Relaxed crystal structures

Ta4NiP (P4/mcc), relaxed in r2SCAN:
{"group": "P4/mcc", "cell": {"a": 6.126, "c": 4.929}, "sites": [["Ta", "8m", 0.1615, 0.3365, 0], ["Ni", "2a", 0, 0, 0.25], ["P", "2c", 0.5, 0.5, 0.25]]}

TaNi3Ga2 (P-3m1), relaxed in r2SCAN:
{"group": "P-3m1", "cell": {"a": 4.144, "c": 5.139}, "sites": [["Ta", "1a", 0, 0, 0], ["Ni", "1b", 0, 0, 0.5], ["Ni", "2d", "1/3", "2/3", 0.1738], ["Ga", "2d", "1/3", "2/3", 0.6715]]}

Ta3Ni7Ga2 (P-3m1), no spin, relaxed in r2SCAN:
{"group": "P-3m1", "cell": {"a": 4.166, "c": 10.143}, "sites": [["Ni", "1a", 0, 0, 0], ["Ni", "2d", "1/3", "2/3", 0.0949], ["Ta", "2d", "2/3", "1/3", 0.152], ["Ni", "2c", 0, 0, 0.2476], ["Ga", "2d", "1/3", "2/3", 0.3366], ["Ni", "2d", "2/3", "1/3", 0.4102], ["Ta", "1b", 0, 0, 0.5]]}

Ta3Ni6Ga2 (R-3m), no spin, relaxed in r2SCAN:
{"group": "R-3m", "cell": {"a": 4.183, "c": 28.262}, "sites": [["Ta", "3a", 0, 0, 0], ["Ni", "6c", 0, 0, 0.0923], ["Ni", "6c", 0, 0, 0.184], ["Ga", "6c", 0, 0, 0.2729], ["Ni", "6c", 0, 0, 0.3615], ["Ta", "6c", 0, 0, 0.4524]]}

Ta2Ni7Ga3 (P-3m1), relaxed in r2SCAN:
{"group": "P-3m1", "cell": {"a": 4.135, "c": 10.071}, "sites": [["Ni", "1a", 0, 0, 0], ["Ni", "2d", "1/3", "2/3", 0.0861], ["Ga", "2d", "2/3", "1/3", 0.1555], ["Ni", "2c", 0, 0, 0.2463], ["Ta", "2d", "1/3", "2/3", 0.3292], ["Ni", "2d", "2/3", "1/3", 0.4118], ["Ga", "1b", 0, 0, 0.5]]}

Ni3Ga (Fm-3m), no spin, relaxed in r2SCAN:
{"group": "Fm-3m", "cell": {"a": 5.616}, "sites": [["Ga", "4a", 0, 0, 0], ["Ni", "4b", 0.5, 0.5, 0.5], ["Ni", "8c", 0.25, 0.25, 0.25]]}

TaNi2Be (Fm-3m), relaxed in r2SCAN:
{"group": "Fm-3m", "cell": {"a": 5.752}, "sites": [["Ta", "4a", 0, 0, 0], ["Be", "4b", 0.5, 0.5, 0.5], ["Ni", "8c", 0.25, 0.25, 0.25]]}
